Relaxed structures from a DFT study of an adlayer of ZrCp on Si-terminated ZrSi2(021) (axes c < a < b)

They can include metastable forms and reference structures, such as a clean host or a free molecule. Learned potentials proposed many of the starting structures, and made any amorphous part.

A slab (C25H25Si60Zr35), relaxed in rev-vdW-DF2 with the first 50 atoms held:
145
Lattice="12.395 0 0 -1.3933 12.3164 0 0 0 30" pbc="T T F"
Si 7.082 2.377 6
Si 4.324 4.841 6
Si 1.566 7.304 6
Si 11.204 9.767 6
Si 8.446 12.23 6
Si 2.045 2.289 6.352
Si 11.682 4.753 6.352
Si 8.925 7.216 6.352
Si 6.167 9.679 6.352
Si 3.409 12.143 6.352
Zr 0.223 0.25 7.045
Zr 9.861 2.713 7.045
Zr 7.103 5.177 7.045
Zr 4.345 7.64 7.045
Zr 1.588 10.103 7.045
Zr 7.454 0.019 7.301
Zr 4.696 2.482 7.301
Zr 1.939 4.946 7.301
Zr -0.819 7.409 7.301
Zr 8.818 9.872 7.301
Si 2.875 0.443 7.994
Si 0.117 2.906 7.994
Si 9.754 5.369 7.994
Si 6.997 7.833 7.994
Si 4.239 10.296 7.994
Si 10.233 0.355 8.345
Si 7.476 2.818 8.345
Si 4.718 5.282 8.345
Si 1.96 7.745 8.345
Si -0.797 10.208 8.345
Si 5.992 1.158 9.291
Si 3.235 3.621 9.291
Si 0.477 6.085 9.291
Si 10.114 8.548 9.291
Si 7.357 11.011 9.291
Si 0.956 1.07 9.642
Si 10.593 3.533 9.642
Si 7.835 5.997 9.642
Si 5.078 8.46 9.642
Si 2.32 10.923 9.642
Zr 8.771 1.494 10.335
Zr 6.014 3.957 10.335
Zr 3.256 6.421 10.335
Zr 0.499 8.884 10.335
Zr 10.136 11.347 10.335
Zr 3.607 1.263 10.591
Zr 0.849 3.726 10.591
Zr 10.487 6.189 10.591
Zr 7.729 8.653 10.591
Zr 4.971 11.116 10.591
Si 11.42 1.693 11.232
Si 8.669 4.154 11.25
Si 5.918 6.617 11.238
Si 3.147 9.094 11.255
Si 0.407 11.535 11.251
Si 6.389 1.609 11.664
Si 3.636 4.081 11.654
Si 0.863 6.531 11.675
Si 10.525 8.987 11.684
Si 7.786 11.489 11.664
Si 2.186 2.424 12.563
Si 11.818 4.888 12.637
Si 9.051 7.358 12.611
Si 6.332 9.881 12.578
Si 3.545 12.31 12.638
Si 9.486 2.289 12.963
Si 6.713 4.772 12.979
Si 3.957 7.23 12.99
Si 1.198 9.65 13.021
Si 10.856 12.092 13.008
Zr 7.658 0.258 13.671
Zr -0.192 2.456 13.718
Zr 4.883 2.717 13.66
Zr 9.41 4.987 13.736
Zr 2.121 5.163 13.654
Zr 6.608 7.53 13.735
Zr -0.64 7.59 13.723
Zr 9.002 10.065 13.671
Zr 2.482 0.09 13.761
Zr 3.978 9.902 13.765
Si 10.388 0.447 14.479
Si 4.809 5.451 14.472
Si 2.139 7.845 14.55
Si 7.478 2.914 14.638
Si -0.705 10.355 14.627
Si 2.316 2.695 14.914
Si 6.493 10.063 14.917
Si 9.066 7.48 15.039
Si 5.074 0.073 15.08
Si -0.479 4.806 15.111
Zr 9.898 2.721 15.843
Zr 7.132 5.427 15.901
Zr 1.745 10.19 15.884
H 0.228 7.745 16.434
H 5.015 3.602 16.637
Zr 3.287 1.08 16.751
H 5.552 8.037 16.792
Zr 10.23 5.877 16.864
C 6.048 7.235 17.331
C -0.38 7.435 17.281
H 10.415 8.995 17.333
H 11.458 0.394 17.449
C 4.505 3.086 17.444
H 2.509 4.096 17.467
H 4.432 5.709 17.555
H 8.774 0.325 17.652
C 10.823 1.238 17.713
C 5.473 5.982 17.697
H 8.064 8.09 17.664
H 4.311 9.259 17.67
C 9.398 1.202 17.822
C 7.387 7.247 17.763
C 10.857 8.101 17.77
C 3.325 9.67 17.85
H -0.108 2.905 17.937
C 3.174 3.336 17.873
C 11.258 2.553 17.964
H 2.04 7.856 18.015
C 2.119 8.937 18.023
C 3.04 11.038 18.02
H 3.797 11.816 18.019
H 6.048 1.625 18.137
C 8.947 2.501 18.134
H 0.765 5.668 18.052
C -0.08 6.345 18.148
C 5.043 2.031 18.226
C 10.095 3.37 18.193
C 1.067 9.863 18.247
C 1.627 11.178 18.228
H 7.919 2.807 18.294
C 6.478 5.198 18.314
C 7.683 5.969 18.336
H 0.032 9.638 18.469
H 1.084 12.037 18.639
H 10.115 4.323 18.734
H 6.342 4.222 18.767
C 2.875 2.414 18.909
C 10.433 7.413 18.931
H 8.542 5.72 18.957
C 4.035 1.621 19.137
C 11.329 6.331 19.164
H 1.933 2.34 19.451
H 9.577 7.672 19.55
H 4.127 0.832 19.878
H 11.284 5.638 20.003

A slab (C25H25Si60Zr35), relaxed in rev-vdW-DF2 with the first 50 atoms held:
145
Lattice="12.395 0 0 -1.3933 12.3164 0 0 0 30" pbc="T T F"
Si 7.082 2.377 6
Si 4.324 4.841 6
Si 1.566 7.304 6
Si 11.204 9.767 6
Si 8.446 12.23 6
Si 2.045 2.289 6.352
Si 11.682 4.753 6.352
Si 8.925 7.216 6.352
Si 6.167 9.679 6.352
Si 3.409 12.143 6.352
Zr 0.223 0.25 7.045
Zr 9.861 2.713 7.045
Zr 7.103 5.177 7.045
Zr 4.345 7.64 7.045
Zr 1.588 10.103 7.045
Zr 7.454 0.019 7.301
Zr 4.696 2.482 7.301
Zr 1.939 4.946 7.301
Zr -0.819 7.409 7.301
Zr 8.818 9.872 7.301
Si 2.875 0.443 7.994
Si 0.117 2.906 7.994
Si 9.754 5.369 7.994
Si 6.997 7.833 7.994
Si 4.239 10.296 7.994
Si 10.233 0.355 8.345
Si 7.476 2.818 8.345
Si 4.718 5.282 8.345
Si 1.96 7.745 8.345
Si -0.797 10.208 8.345
Si 5.992 1.158 9.291
Si 3.235 3.621 9.291
Si 0.477 6.085 9.291
Si 10.114 8.548 9.291
Si 7.357 11.011 9.291
Si 0.956 1.07 9.642
Si 10.593 3.533 9.642
Si 7.835 5.997 9.642
Si 5.078 8.46 9.642
Si 2.32 10.923 9.642
Zr 8.771 1.494 10.335
Zr 6.014 3.957 10.335
Zr 3.256 6.421 10.335
Zr 0.499 8.884 10.335
Zr 10.136 11.347 10.335
Zr 3.607 1.263 10.591
Zr 0.849 3.726 10.591
Zr 10.487 6.189 10.591
Zr 7.729 8.653 10.591
Zr 4.971 11.116 10.591
Si 11.428 1.688 11.24
Si 3.149 9.092 11.227
Si 8.658 4.165 11.26
Si 5.921 6.611 11.257
Si 0.401 11.546 11.257
Si 6.387 1.612 11.677
Si 3.641 4.055 11.679
Si 0.901 6.557 11.659
Si 10.512 8.991 11.659
Si 7.764 11.471 11.662
Si 2.17 2.419 12.613
Si -0.549 4.947 12.581
Si 9.056 7.359 12.595
Si 6.294 9.835 12.568
Si 3.56 12.293 12.637
Si 9.452 2.295 12.996
Si 6.716 4.718 13.038
Si 3.996 7.189 12.982
Si 1.194 9.688 12.985
Si 10.85 12.157 12.968
Zr 7.632 0.224 13.663
Zr -0.278 2.595 13.733
Zr 4.873 2.681 13.719
Zr 2.13 5.151 13.66
Zr -0.64 7.627 13.681
Zr 3.926 9.867 13.733
Zr 9.036 10.082 13.677
Zr 2.564 0.046 13.763
Zr 9.492 4.951 13.776
Zr 6.633 7.498 13.775
Si 2.111 7.861 14.416
Si 10.312 0.506 14.476
Si 7.626 2.902 14.613
Si 4.821 5.478 14.609
Si -0.741 10.271 14.644
Si -0.378 5.111 14.923
Si 6.537 10.026 14.914
Si 2.164 2.565 15.032
Si 9.143 7.454 14.966
Si 3.658 12.309 15.154
Zr 0.232 0.414 15.836
Zr 7.291 5.272 15.898
Zr 1.665 10.038 15.958
H 5.213 3.48 16.494
Zr 4.789 10.527 16.82
Zr 3.301 1.051 16.888
H 2.059 7.029 17.013
H 10.845 2.787 17.072
H 7.97 10.624 17.181
C 4.731 2.999 17.344
H 10.158 5.495 17.334
C 1.858 8.022 17.404
H 9.948 0.281 17.474
C 11.417 1.952 17.47
H 2.846 4.182 17.529
H -0.374 8.088 17.505
H 8.008 0.593 17.741
C 10.953 0.619 17.659
C 9.119 5.466 17.654
H 8.559 7.636 17.689
C 0.585 8.557 17.716
C 8.267 6.598 17.832
C 2.86 8.961 17.843
C 7.091 10.719 17.814
H 6.238 1.493 17.938
C 0.364 2.003 17.878
H 0.966 2.904 17.875
C 3.475 3.371 17.893
H 8.743 3.282 17.988
C 8.376 4.306 17.998
H 3.897 8.644 18.03
C 5.272 1.945 18.118
C 6.391 11.918 18.129
C 10.626 12.145 18.146
C 0.778 0.683 18.265
C 7.001 6.128 18.277
C 0.78 9.818 18.341
C 7.079 4.721 18.397
H 10.553 11.095 18.414
H 6.117 6.72 18.502
H 6.78 8.62 18.499
C 6.471 9.658 18.523
C 2.169 10.065 18.467
H -0.002 10.466 18.715
H 1.673 0.428 18.842
H 6.282 4.079 18.751
C 3.235 2.529 19.003
H 2.621 10.874 19.035
C 4.332 1.634 19.138
C 5.362 11.592 19.057
C 5.415 10.201 19.301
H 4.7 12.293 19.546
H 2.364 2.555 19.654
H 4.428 0.893 19.929
H 4.764 9.647 19.974

A slab (C30H30Si60Zr36), relaxed in rev-vdW-DF2 with the first 50 atoms held:
156
Lattice="12.395 0 0 -1.3933 12.3164 0 0 0 30" pbc="T T F"
Si 7.082 2.377 6
Si 4.324 4.841 6
Si 1.566 7.304 6
Si 11.204 9.767 6
Si 8.446 12.23 6
Si 2.045 2.289 6.352
Si 11.682 4.753 6.352
Si 8.925 7.216 6.352
Si 6.167 9.679 6.352
Si 3.409 12.143 6.352
Zr 0.223 0.25 7.045
Zr 9.861 2.713 7.045
Zr 7.103 5.177 7.045
Zr 4.345 7.64 7.045
Zr 1.588 10.103 7.045
Zr 7.454 0.019 7.301
Zr 4.696 2.482 7.301
Zr 1.939 4.946 7.301
Zr -0.819 7.409 7.301
Zr 8.818 9.872 7.301
Si 2.875 0.443 7.994
Si 0.117 2.906 7.994
Si 9.754 5.369 7.994
Si 6.997 7.833 7.994
Si 4.239 10.296 7.994
Si 10.233 0.355 8.345
Si 7.476 2.818 8.345
Si 4.718 5.282 8.345
Si 1.96 7.745 8.345
Si -0.797 10.208 8.345
Si 5.992 1.158 9.291
Si 3.235 3.621 9.291
Si 0.477 6.085 9.291
Si 10.114 8.548 9.291
Si 7.357 11.011 9.291
Si 0.956 1.07 9.642
Si 10.593 3.533 9.642
Si 7.835 5.997 9.642
Si 5.078 8.46 9.642
Si 2.32 10.923 9.642
Zr 8.771 1.494 10.335
Zr 6.014 3.957 10.335
Zr 3.256 6.421 10.335
Zr 0.499 8.884 10.335
Zr 10.136 11.347 10.335
Zr 3.607 1.263 10.591
Zr 0.849 3.726 10.591
Zr 10.487 6.189 10.591
Zr 7.729 8.653 10.591
Zr 4.971 11.116 10.591
Si 5.913 6.611 11.243
Si 3.161 9.08 11.241
Si 11.431 1.687 11.271
Si 8.68 4.152 11.273
Si 0.389 11.564 11.257
Si 0.875 6.524 11.64
Si 10.494 9.007 11.643
Si 6.408 1.618 11.668
Si 3.635 4.071 11.678
Si 7.758 11.445 11.665
Si 4.968 0.006 12.617
Si 11.785 4.879 12.562
Si 9.05 7.349 12.594
Si 6.302 9.797 12.646
Si 2.165 2.457 12.656
Si 3.969 7.206 12.926
Si 1.196 9.741 12.947
Si 9.471 2.255 13.02
Si 6.716 4.684 13.002
Si 10.836 12.141 12.997
Zr 7.649 0.178 13.644
Zr -0.638 7.655 13.58
Zr 4.849 2.675 13.663
Zr 2.096 5.182 13.673
Zr 6.665 7.351 13.749
Zr 9 10.086 13.684
Zr 2.598 0.051 13.784
Zr -0.279 2.566 13.806
Zr 9.392 4.974 13.83
Zr 3.851 9.95 13.755
Si 2.006 7.891 14.316
Si 7.625 2.915 14.498
Si -0.643 10.292 14.52
Si 10.29 0.476 14.594
Si 4.883 5.337 14.564
Si -0.388 5.229 14.875
Si 5.141 0.122 15.018
Si 9.321 7.577 14.97
Si 2.277 2.545 15.127
Si 6.336 9.853 15.107
Zr 4.137 7.62 15.82
Zr 0.299 0.273 15.858
Zr 6.67 1.671 16.604
H 6.315 3.836 16.584
Zr 3.482 4.496 16.681
Zr 7.431 8.035 16.693
Zr 0.374 3.66 16.842
H 2.394 10.068 16.834
H 4.427 1.761 16.919
H 1.129 7.645 16.874
H 7.291 11.662 16.939
H 9.728 1.81 17.155
H 11.169 6.435 17.214
C 2.128 7.867 17.242
C 2.756 9.146 17.282
C 5.58 3.68 17.416
H 9.715 4.178 17.367
H 0.579 10.345 17.479
C 8.315 0.135 17.589
H 2.994 0.511 17.551
C 4.612 2.619 17.604
C 1.959 0.246 17.737
C 8.87 1.44 17.715
C 0.042 11.256 17.708
C 11.417 5.566 17.818
C 3.018 6.914 17.845
C 10.626 4.383 17.929
H 10.297 8.492 17.899
C 3.987 9.003 17.96
C 11.063 11.319 18.046
C 0.884 1.145 18.08
H 4.715 9.792 18.101
H 10.403 10.469 18.082
H 2.66 5.94 18.239
C 12.107 0.339 18.299
C 4.156 7.652 18.333
C 9.296 8.408 18.314
H 8.492 10.518 18.297
C 7.178 0.061 18.443
C 5.357 4.64 18.427
H 1.056 2.14 18.507
H 5.943 5.544 18.532
C 8.361 9.464 18.52
H 11.122 0.683 18.599
C 8.081 2.162 18.649
H 5.126 11.526 18.581
C 3.805 2.966 18.725
C 0.123 5.444 18.703
H 9.153 6.22 18.759
C 8.692 7.203 18.76
C 11.241 3.543 18.89
H 0.843 6.225 18.919
H 4.955 7.26 18.943
H 8.227 3.196 18.952
C 7.038 1.314 19.096
C 7.196 8.914 19.108
H 3.033 2.345 19.167
H 10.872 2.581 19.228
C 4.25 4.222 19.204
C 7.403 7.521 19.257
C 0.022 4.189 19.356
H 6.326 9.476 19.436
H 6.252 1.586 19.797
H 6.741 6.827 19.767
H 3.812 4.77 20.038
H 0.702 3.809 20.117

A slab (C30H30Si60Zr36), relaxed in rev-vdW-DF2 with the first 50 atoms held:
156
Lattice="12.395 0 0 -1.3933 12.3164 0 0 0 30" pbc="T T F"
Si 7.082 2.377 6
Si 4.324 4.841 6
Si 1.566 7.304 6
Si 11.204 9.767 6
Si 8.446 12.23 6
Si 2.045 2.289 6.352
Si 11.682 4.753 6.352
Si 8.925 7.216 6.352
Si 6.167 9.679 6.352
Si 3.409 12.143 6.352
Zr 0.223 0.25 7.045
Zr 9.861 2.713 7.045
Zr 7.103 5.177 7.045
Zr 4.345 7.64 7.045
Zr 1.588 10.103 7.045
Zr 7.454 0.019 7.301
Zr 4.696 2.482 7.301
Zr 1.939 4.946 7.301
Zr -0.819 7.409 7.301
Zr 8.818 9.872 7.301
Si 2.875 0.443 7.994
Si 0.117 2.906 7.994
Si 9.754 5.369 7.994
Si 6.997 7.833 7.994
Si 4.239 10.296 7.994
Si 10.233 0.355 8.345
Si 7.476 2.818 8.345
Si 4.718 5.282 8.345
Si 1.96 7.745 8.345
Si -0.797 10.208 8.345
Si 5.992 1.158 9.291
Si 3.235 3.621 9.291
Si 0.477 6.085 9.291
Si 10.114 8.548 9.291
Si 7.357 11.011 9.291
Si 0.956 1.07 9.642
Si 10.593 3.533 9.642
Si 7.835 5.997 9.642
Si 5.078 8.46 9.642
Si 2.32 10.923 9.642
Zr 8.771 1.494 10.335
Zr 6.014 3.957 10.335
Zr 3.256 6.421 10.335
Zr 0.499 8.884 10.335
Zr 10.136 11.347 10.335
Zr 3.607 1.263 10.591
Zr 0.849 3.726 10.591
Zr 10.487 6.189 10.591
Zr 7.729 8.653 10.591
Zr 4.971 11.116 10.591
Si 11.422 1.699 11.237
Si 5.919 6.612 11.241
Si 8.668 4.156 11.261
Si 3.143 9.091 11.257
Si 0.409 11.534 11.253
Si 6.39 1.607 11.661
Si 3.651 4.082 11.659
Si 0.874 6.537 11.681
Si 10.518 8.992 11.681
Si 7.766 11.475 11.657
Si 2.221 2.426 12.575
Si 11.811 4.887 12.602
Si 9.042 7.36 12.605
Si 6.283 9.863 12.573
Si 3.539 12.293 12.606
Si 9.488 2.294 13.001
Si 6.722 4.762 13.013
Si 3.947 7.213 13.002
Si 1.188 9.659 13.019
Si 10.854 12.117 12.992
Zr 7.668 0.263 13.668
Zr -0.154 2.48 13.724
Zr 4.911 2.729 13.678
Zr 9.421 4.994 13.743
Zr 2.124 5.146 13.669
Zr 6.602 7.508 13.727
Zr -0.651 7.599 13.706
Zr 8.995 10.079 13.668
Zr 2.507 0.095 13.781
Zr 3.935 9.897 13.784
Si 10.41 0.489 14.476
Si 4.825 5.461 14.528
Si 2.139 7.824 14.574
Si -0.744 10.391 14.583
Si 7.55 2.898 14.717
Si 2.389 2.639 14.92
Si 6.485 10.047 14.915
Si 5.111 0.209 15.021
Si -0.442 4.906 15.019
Si 9.031 7.494 15.03
Zr 10.096 2.8 15.918
Zr 7.184 5.411 15.928
Zr 1.673 10.196 15.873
H -0.072 8.139 16.187
H 7.545 12.295 16.511
Zr 10.274 5.951 16.813
H 0.428 1.446 16.884
Zr 4.757 11.041 16.924
Zr 3.494 1.03 16.971
H 5.139 3.525 17.06
C -0.537 7.694 17.068
H 5.566 7.935 17.079
H 2.518 4.069 17.19
C 11.993 1.932 17.392
H 10.117 9.047 17.41
C 6.989 11.971 17.383
C 6.133 7.124 17.532
H 0.284 4.035 17.585
H 0.938 6.103 17.593
H 7.647 9.858 17.6
C 11.902 3.295 17.731
C 10.708 8.194 17.74
H 10.619 0.222 17.766
C 10.798 1.29 17.824
C 4.449 3.119 17.792
C 3.048 3.358 17.821
H 4.582 5.544 17.766
C 0.021 6.636 17.837
H 8.159 8.001 17.786
H 7.207 1.465 17.867
C 5.623 5.834 17.859
C 7.497 7.15 17.872
C 3.016 9.935 18.003
C 7.031 10.676 17.956
C 1.26 11.45 18.029
C 7.461 0.438 18.114
C 1.779 9.196 18.083
C 0.717 10.109 18.095
H 1.728 8.118 18.157
H -0.338 9.9 18.202
C 10.614 3.527 18.303
C 7.87 5.853 18.344
C 2.742 11.386 18.343
C 9.94 2.268 18.379
C 6.689 5.043 18.354
H 3.908 9.42 18.416
H 0.623 12.228 18.49
H 6.631 4.035 18.75
C 4.759 2.193 18.816
H 8.985 2.098 18.859
C 2.497 2.553 18.855
H 10.322 4.397 18.888
H 8.763 5.614 18.919
C 10.549 7.431 18.921
C 11.601 6.473 18.981
H 5.744 1.841 19.088
H 1.448 2.494 19.135
C 6.15 10.663 19.071
C 5.562 11.947 19.173
H 3.037 11.718 19.348
C 3.55 1.842 19.468
H 9.764 7.559 19.663
H 5.961 9.817 19.73
H -0.632 5.755 19.783
H 4.855 12.249 19.939
H 3.444 1.14 20.292

A slab (C30H30Si60Zr36), relaxed in rev-vdW-DF2 with the first 50 atoms held:
156
Lattice="12.395 0 0 -1.3933 12.3164 0 0 0 30" pbc="T T F"
Si 7.082 2.377 6
Si 4.324 4.841 6
Si 1.566 7.304 6
Si 11.204 9.767 6
Si 8.446 12.23 6
Si 2.045 2.289 6.352
Si 11.682 4.753 6.352
Si 8.925 7.216 6.352
Si 6.167 9.679 6.352
Si 3.409 12.143 6.352
Zr 0.223 0.25 7.045
Zr 9.861 2.713 7.045
Zr 7.103 5.177 7.045
Zr 4.345 7.64 7.045
Zr 1.588 10.103 7.045
Zr 7.454 0.019 7.301
Zr 4.696 2.482 7.301
Zr 1.939 4.946 7.301
Zr -0.819 7.409 7.301
Zr 8.818 9.872 7.301
Si 2.875 0.443 7.994
Si 0.117 2.906 7.994
Si 9.754 5.369 7.994
Si 6.997 7.833 7.994
Si 4.239 10.296 7.994
Si 10.233 0.355 8.345
Si 7.476 2.818 8.345
Si 4.718 5.282 8.345
Si 1.96 7.745 8.345
Si -0.797 10.208 8.345
Si 5.992 1.158 9.291
Si 3.235 3.621 9.291
Si 0.477 6.085 9.291
Si 10.114 8.548 9.291
Si 7.357 11.011 9.291
Si 0.956 1.07 9.642
Si 10.593 3.533 9.642
Si 7.835 5.997 9.642
Si 5.078 8.46 9.642
Si 2.32 10.923 9.642
Zr 8.771 1.494 10.335
Zr 6.014 3.957 10.335
Zr 3.256 6.421 10.335
Zr 0.499 8.884 10.335
Zr 10.136 11.347 10.335
Zr 3.607 1.263 10.591
Zr 0.849 3.726 10.591
Zr 10.487 6.189 10.591
Zr 7.729 8.653 10.591
Zr 4.971 11.116 10.591
Si 5.913 6.611 11.245
Si 3.162 9.08 11.24
Si 11.43 1.687 11.269
Si 8.68 4.153 11.273
Si 0.389 11.563 11.255
Si 0.875 6.524 11.64
Si 10.493 9.006 11.643
Si 6.408 1.617 11.668
Si 3.635 4.07 11.679
Si 7.757 11.444 11.665
Si 4.969 0.003 12.614
Si 11.785 4.881 12.564
Si 9.049 7.35 12.598
Si 6.303 9.796 12.649
Si 2.164 2.455 12.655
Si 3.97 7.204 12.928
Si 1.198 9.739 12.945
Si 9.469 2.256 13.018
Si 6.715 4.683 13.004
Si 10.836 12.143 12.989
Zr 7.648 0.176 13.643
Zr -0.639 7.655 13.581
Zr 4.848 2.672 13.662
Zr 2.096 5.179 13.672
Zr 9 10.087 13.684
Zr 2.6 0.048 13.779
Zr -0.282 2.568 13.802
Zr 9.392 4.974 13.831
Zr 6.664 7.35 13.757
Zr 3.852 9.947 13.755
Si 2.006 7.889 14.315
Si 7.623 2.913 14.499
Si -0.644 10.294 14.51
Si 10.29 0.478 14.587
Si 4.88 5.334 14.567
Si -0.388 5.23 14.879
Si 5.14 0.115 15.013
Si 9.32 7.579 14.978
Si 2.271 2.534 15.129
Si 6.332 9.851 15.115
Zr 0.299 0.275 15.844
Zr 4.132 7.616 15.826
Zr 6.672 1.656 16.601
H 6.3 3.81 16.583
Zr 3.476 4.479 16.679
Zr 7.429 8.036 16.706
Zr 0.367 3.656 16.84
H 2.36 10.045 16.848
H 4.417 1.728 16.925
H 1.113 7.613 16.854
H 7.362 11.691 16.909
H 9.725 1.866 17.142
H 11.16 6.428 17.23
C 2.107 7.839 17.232
C 2.726 9.122 17.289
C 5.568 3.65 17.418
H 9.711 4.169 17.379
H 0.507 10.294 17.445
C 8.361 0.15 17.562
H 2.968 0.441 17.601
C 4.598 2.592 17.603
C 8.879 1.469 17.7
C -0.018 11.21 17.683
C 1.924 0.189 17.758
C 11.412 5.557 17.83
C 2.998 6.887 17.834
C 10.624 4.371 17.938
H 10.309 10.463 17.948
H 10.277 8.491 17.975
C 3.951 8.981 17.978
C 10.995 11.293 17.985
C 0.859 1.099 18.1
H 4.671 9.775 18.137
H 2.636 5.91 18.218
C 12.061 0.314 18.269
C 4.126 7.628 18.34
C 7.229 0.035 18.418
C 5.342 4.614 18.423
C 9.268 8.389 18.367
H 8.445 10.494 18.408
H 1.031 2.092 18.528
H 5.924 5.52 18.521
H 5.207 11.478 18.548
H 11.077 0.672 18.551
C 8.074 2.157 18.646
C 8.321 9.432 18.59
C 3.787 2.943 18.721
C 0.12 5.434 18.712
H 9.142 6.19 18.755
C 8.67 7.168 18.773
C 11.244 3.529 18.894
H 0.838 6.216 18.93
H 8.194 3.192 18.961
H 4.922 7.235 18.953
C 7.056 1.276 19.086
C 7.154 8.854 19.146
H 3.013 2.325 19.162
H 10.879 2.564 19.228
C 4.231 4.2 19.199
C 7.372 7.46 19.261
C 0.024 4.176 19.359
H 6.274 9.398 19.478
H 6.265 1.519 19.792
H 6.714 6.748 19.75
H 3.791 4.751 20.029
H 0.706 3.794 20.117

A slab (C30H30Si60Zr36), relaxed in rev-vdW-DF2 with the first 50 atoms held:
156
Lattice="12.395 0 0 -1.3933 12.3164 0 0 0 30" pbc="T T F"
Si 7.082 2.377 6
Si 4.324 4.841 6
Si 1.566 7.304 6
Si 11.204 9.767 6
Si 8.446 12.23 6
Si 2.045 2.289 6.352
Si 11.682 4.753 6.352
Si 8.925 7.216 6.352
Si 6.167 9.679 6.352
Si 3.409 12.143 6.352
Zr 0.223 0.25 7.045
Zr 9.861 2.713 7.045
Zr 7.103 5.177 7.045
Zr 4.345 7.64 7.045
Zr 1.588 10.103 7.045
Zr 7.454 0.019 7.301
Zr 4.696 2.482 7.301
Zr 1.939 4.946 7.301
Zr -0.819 7.409 7.301
Zr 8.818 9.872 7.301
Si 2.875 0.443 7.994
Si 0.117 2.906 7.994
Si 9.754 5.369 7.994
Si 6.997 7.833 7.994
Si 4.239 10.296 7.994
Si 10.233 0.355 8.345
Si 7.476 2.818 8.345
Si 4.718 5.282 8.345
Si 1.96 7.745 8.345
Si -0.797 10.208 8.345
Si 5.992 1.158 9.291
Si 3.235 3.621 9.291
Si 0.477 6.085 9.291
Si 10.114 8.548 9.291
Si 7.357 11.011 9.291
Si 0.956 1.07 9.642
Si 10.593 3.533 9.642
Si 7.835 5.997 9.642
Si 5.078 8.46 9.642
Si 2.32 10.923 9.642
Zr 8.771 1.494 10.335
Zr 6.014 3.957 10.335
Zr 3.256 6.421 10.335
Zr 0.499 8.884 10.335
Zr 10.136 11.347 10.335
Zr 3.607 1.263 10.591
Zr 0.849 3.726 10.591
Zr 10.487 6.189 10.591
Zr 7.729 8.653 10.591
Zr 4.971 11.116 10.591
Si 11.421 1.698 11.235
Si 5.919 6.612 11.242
Si 8.668 4.156 11.261
Si 3.143 9.09 11.257
Si 0.408 11.534 11.251
Si 6.39 1.607 11.661
Si 3.651 4.082 11.659
Si 0.874 6.536 11.681
Si 10.517 8.99 11.681
Si 7.765 11.473 11.658
Si 2.22 2.426 12.572
Si 11.81 4.884 12.598
Si 9.043 7.359 12.609
Si 6.282 9.861 12.573
Si 3.538 12.291 12.605
Si 9.487 2.291 13.002
Si 6.722 4.76 13.016
Si 3.947 7.211 13.005
Si 1.187 9.658 13.018
Si 10.852 12.115 12.988
Zr 7.666 0.261 13.668
Zr -0.157 2.475 13.72
Zr 4.91 2.728 13.678
Zr 9.422 4.99 13.743
Zr 2.124 5.144 13.668
Zr 6.602 7.507 13.73
Zr -0.652 7.596 13.708
Zr 8.993 10.076 13.67
Zr 2.505 0.094 13.778
Zr 3.933 9.895 13.785
Si 10.409 0.482 14.479
Si 4.829 5.461 14.532
Si 2.135 7.822 14.576
Si -0.748 10.394 14.579
Si 7.551 2.894 14.717
Si 2.383 2.638 14.916
Si 6.481 10.045 14.916
Si 5.11 0.208 15.019
Si -0.442 4.894 15.013
Si 9.033 7.49 15.038
Zr 10.097 2.785 15.918
Zr 7.193 5.406 15.932
Zr 1.664 10.196 15.871
H -0.165 8.216 16.176
H 7.595 12.147 16.53
Zr 10.287 5.932 16.811
H 0.4 1.366 16.908
Zr 4.739 11.032 16.927
Zr 3.489 1.032 16.96
H 5.081 3.569 16.99
C -0.556 7.703 17.057
H 5.634 7.946 17.123
H 2.458 4.055 17.203
C 11.979 1.88 17.411
H 0.992 6.136 17.412
C 7.005 11.878 17.399
H 0.313 3.973 17.556
C 6.182 7.115 17.562
H 10.085 8.983 17.568
C 4.423 3.147 17.742
C 11.919 3.249 17.722
C 0.077 6.626 17.737
H 7.552 9.744 17.699
H 10.567 0.21 17.814
C 10.768 1.274 17.849
H 7.286 1.436 17.788
C 3.02 3.356 17.817
H 4.598 5.564 17.769
H 8.225 7.944 17.845
C 10.72 8.136 17.82
C 5.644 5.831 17.868
C 7.546 7.105 17.907
C 2.991 9.932 18.003
C 6.974 10.604 18.018
C 1.247 11.461 18.022
C 7.498 0.411 18.081
C 1.748 9.204 18.085
C 0.693 10.125 18.087
H 1.688 8.127 18.167
H -0.365 9.924 18.187
C 10.634 3.522 18.286
C 2.728 11.386 18.34
C 9.931 2.279 18.384
C 6.692 5.011 18.353
C 7.889 5.795 18.36
H 3.878 9.411 18.417
H 0.616 12.245 18.482
H 6.612 3.998 18.731
C 4.786 2.225 18.751
H 8.972 2.141 18.869
C 2.519 2.54 18.868
H 10.371 4.402 18.868
H 8.777 5.527 18.929
C -0.661 6.387 18.919
H 5.788 1.891 18.983
C 10.65 7.309 18.968
C 6.073 10.671 19.113
H 1.481 2.458 19.18
C 5.542 11.982 19.156
H 3.024 11.713 19.347
C 3.607 1.849 19.445
H -0.431 5.633 19.67
H 9.909 7.376 19.762
H 5.835 9.858 19.797
H 6.227 0.027 19.895
H 3.542 1.145 20.271
